Relaxed surfaces of NbFe3Ni12 (Im-3m)

Miller indices refer to the conventional cell with roughly a = 7.1 Å. A slab's termination, or an adsorbate's site, needn't be the most stable one. Unless it was free, the lattice is the bulk crystal's, which may come from another functional.

A (111) slab with C added as an adsorbate (CFe15Nb5Ni60, net moment 78.4 μB), relaxed in r2SCAN with the first 48 atoms held:
81
Lattice="10.0352 0 0 5.0176 8.6907 0 0 0 23.0198" pbc="T T F"
Nb 0 0 6.112
Fe 5.018 0.025 6.204
Ni 3.746 2.163 6.159
Ni 6.29 2.163 6.159
Ni 8.784 2.208 6.231
Ni 11.286 2.208 6.231
Fe 2.531 4.333 6.204
Fe 7.505 4.333 6.204
Ni 10.035 4.335 6.223
Ni 5.018 4.366 6.159
Ni 6.304 6.503 6.231
Ni 8.772 6.523 6.223
Ni 11.299 6.523 6.223
Ni 13.766 6.503 6.231
Ni 7.556 8.67 6.231
Ni 12.515 8.67 6.231
Nb 5.018 2.897 8.133
Ni 1.253 0.723 8.22
Ni 3.744 0.704 8.237
Ni 6.292 0.704 8.237
Ni 8.782 0.723 8.22
Ni 2.481 2.89 8.237
Ni 7.554 2.89 8.237
Fe 10.035 2.906 8.183
Ni 3.755 5.097 8.237
Ni 6.28 5.097 8.237
Ni 8.764 5.06 8.189
Ni 11.307 5.06 8.189
Ni 5.018 7.244 8.22
Fe 7.535 7.238 8.183
Fe 12.536 7.238 8.183
Ni 10.035 7.262 8.189
Ni 10.035 1.461 10.231
Ni 6.283 7.96 10.231
Ni 13.788 7.96 10.231
Fe 2.509 1.448 10.26
Ni 5.018 1.436 10.289
Fe 7.526 1.448 10.26
Ni 3.752 3.627 10.289
Ni 6.283 3.627 10.289
Ni 8.768 3.6 10.26
Ni 11.302 3.6 10.26
Fe 5.018 5.794 10.26
Ni 7.502 5.794 10.26
Nb 10.035 5.794 10.26
Ni 12.569 5.794 10.26
Ni 8.768 7.988 10.26
Ni 11.302 7.988 10.26
Fe 5.018 0.017 12.317
Ni 1.272 2.194 12.288
Ni 3.767 2.182 12.304
Ni 6.269 2.182 12.304
Ni 8.764 2.194 12.288
Ni 5.018 4.328 12.31
Ni 10.035 4.343 12.338
Fe 7.549 4.364 12.339
Fe 12.521 4.364 12.339
Ni 3.752 6.474 12.284
Ni 6.283 6.474 12.284
Ni 7.541 8.684 12.262
Ni 12.529 8.683 12.262
Ni 8.782 6.566 12.357
Ni 11.289 6.566 12.357
Nb 5.018 8.678 12.359
Ni 3.485 0.758 14.299
Ni 6.551 0.758 14.299
Fe 10.035 2.913 14.331
Ni 2.439 2.959 14.297
Ni 7.597 2.96 14.297
Ni 3.741 5.055 14.296
Ni 6.295 5.055 14.296
Ni 8.782 5.113 14.312
Ni 11.289 5.113 14.312
Fe 7.442 7.222 14.315
Fe 12.629 7.222 14.315
Ni 1.181 0.743 14.368
Ni 8.854 0.743 14.368
Nb 5.018 2.798 14.443
Ni 5.018 7.197 14.353
Ni 10.036 7.41 14.401
C 5.018 0.486 15.081

A (111) slab with O added as an adsorbate (Fe15Nb5Ni60O, net moment 78.9 μB), relaxed in r2SCAN with the first 48 atoms held:
81
Lattice="10.0352 0 0 5.0176 8.6907 0 0 0 23.0198" pbc="T T F"
Nb 0 0 6.112
Fe 5.018 0.025 6.204
Ni 3.746 2.163 6.159
Ni 6.29 2.163 6.159
Ni 8.784 2.208 6.231
Ni 11.286 2.208 6.231
Fe 2.531 4.333 6.204
Fe 7.505 4.333 6.204
Ni 10.035 4.335 6.223
Ni 5.018 4.366 6.159
Ni 6.304 6.503 6.231
Ni 8.772 6.523 6.223
Ni 11.299 6.523 6.223
Ni 13.766 6.503 6.231
Ni 7.556 8.67 6.231
Ni 12.515 8.67 6.231
Nb 5.018 2.897 8.133
Ni 1.253 0.723 8.22
Ni 3.744 0.704 8.237
Ni 6.292 0.704 8.237
Ni 8.782 0.723 8.22
Ni 2.481 2.89 8.237
Ni 7.554 2.89 8.237
Fe 10.035 2.906 8.183
Ni 3.755 5.097 8.237
Ni 6.28 5.097 8.237
Ni 8.764 5.06 8.189
Ni 11.307 5.06 8.189
Ni 5.018 7.244 8.22
Fe 7.535 7.238 8.183
Fe 12.536 7.238 8.183
Ni 10.035 7.262 8.189
Ni 10.035 1.461 10.231
Ni 6.283 7.96 10.231
Ni 13.788 7.96 10.231
Fe 2.509 1.448 10.26
Ni 5.018 1.436 10.289
Fe 7.526 1.448 10.26
Ni 3.752 3.627 10.289
Ni 6.283 3.627 10.289
Ni 8.768 3.6 10.26
Ni 11.302 3.6 10.26
Fe 5.018 5.794 10.26
Ni 7.502 5.794 10.26
Nb 10.035 5.794 10.26
Ni 12.569 5.794 10.26
Ni 8.768 7.988 10.26
Ni 11.302 7.988 10.26
Ni 2.553 0.004 12.305
Ni 7.482 0.004 12.305
Ni 1.278 2.191 12.276
Ni 3.775 2.171 12.311
Ni 6.26 2.171 12.311
Ni 8.757 2.191 12.276
Fe 2.511 4.348 12.328
Fe 7.524 4.348 12.328
Ni 10.035 4.322 12.323
Ni 5.018 4.36 12.271
Ni 3.756 6.494 12.276
Ni 6.279 6.494 12.276
Ni 8.759 6.525 12.322
Ni 11.311 6.525 12.322
Fe 10.035 8.674 12.34
Nb 0 0 12.378
Ni 1.26 0.742 14.348
Ni 8.775 0.742 14.348
Ni 2.464 2.939 14.266
Ni 7.571 2.939 14.266
Fe 10.035 2.877 14.311
Ni 3.729 5.091 14.285
Ni 6.306 5.091 14.285
Ni 8.769 5.059 14.289
Ni 11.301 5.059 14.289
Fe 7.495 7.245 14.31
Ni 10.035 7.181 14.277
Fe 12.575 7.245 14.31
Ni 3.729 0.636 14.353
Ni 6.306 0.636 14.353
Ni 5.018 7.215 14.357
Nb 5.018 2.899 14.506
O 5.018 1.374 15.617

A (111) slab with O added as an adsorbate (Fe15Nb5Ni60O, net moment 79.2 μB), relaxed in r2SCAN with the first 48 atoms held:
81
Lattice="10.0352 0 0 5.0176 8.6907 0 0 0 23.0198" pbc="T T F"
Nb 0 0 6.112
Fe 5.018 0.025 6.204
Ni 3.746 2.163 6.159
Ni 6.29 2.163 6.159
Ni 8.784 2.208 6.231
Ni 11.286 2.208 6.231
Fe 2.531 4.333 6.204
Fe 7.505 4.333 6.204
Ni 10.035 4.335 6.223
Ni 5.018 4.366 6.159
Ni 6.304 6.503 6.231
Ni 8.772 6.523 6.223
Ni 11.299 6.523 6.223
Ni 13.766 6.503 6.231
Ni 7.556 8.67 6.231
Ni 12.515 8.67 6.231
Nb 5.018 2.897 8.133
Ni 1.253 0.723 8.22
Ni 3.744 0.704 8.237
Ni 6.292 0.704 8.237
Ni 8.782 0.723 8.22
Ni 2.481 2.89 8.237
Ni 7.554 2.89 8.237
Fe 10.035 2.906 8.183
Ni 3.755 5.097 8.237
Ni 6.28 5.097 8.237
Ni 8.764 5.06 8.189
Ni 11.307 5.06 8.189
Ni 5.018 7.244 8.22
Fe 7.535 7.238 8.183
Fe 12.536 7.238 8.183
Ni 10.035 7.262 8.189
Ni 10.035 1.461 10.231
Ni 6.283 7.96 10.231
Ni 13.788 7.96 10.231
Fe 2.509 1.448 10.26
Ni 5.018 1.436 10.289
Fe 7.526 1.448 10.26
Ni 3.752 3.627 10.289
Ni 6.283 3.627 10.289
Ni 8.768 3.6 10.26
Ni 11.302 3.6 10.26
Fe 5.018 5.794 10.26
Ni 7.502 5.794 10.26
Nb 10.035 5.794 10.26
Ni 12.569 5.794 10.26
Ni 8.768 7.988 10.26
Ni 11.302 7.988 10.26
Ni 2.556 0.006 12.307
Fe 5.008 -0.001 12.35
Ni 7.501 0.006 12.269
Ni 1.283 2.21 12.307
Ni 3.778 2.181 12.301
Ni 6.27 2.171 12.287
Ni 8.761 2.195 12.278
Fe 2.503 4.337 12.35
Ni 5.015 4.344 12.287
Fe 7.525 4.344 12.34
Ni 10.032 4.328 12.325
Ni 3.755 6.493 12.269
Ni 6.282 6.49 12.278
Ni 8.764 6.524 12.325
Ni 11.311 6.53 12.321
Nb -0.001 0 12.364
Ni 1.212 0.7 14.343
Ni 6.301 0.682 14.258
Ni 8.756 0.732 14.35
Ni 7.575 2.922 14.295
Fe 10.032 2.876 14.314
Ni 3.741 5.116 14.258
Ni 6.318 5.099 14.295
Ni 8.773 5.065 14.297
Ni 11.296 5.077 14.286
Ni 5.012 7.217 14.35
Fe 7.507 7.25 14.314
Ni 10.045 7.244 14.286
Fe 12.566 7.255 14.3
Ni 3.702 0.659 14.367
Ni 2.421 2.877 14.367
Nb 5.048 2.914 14.504
O 3.747 2.163 15.628
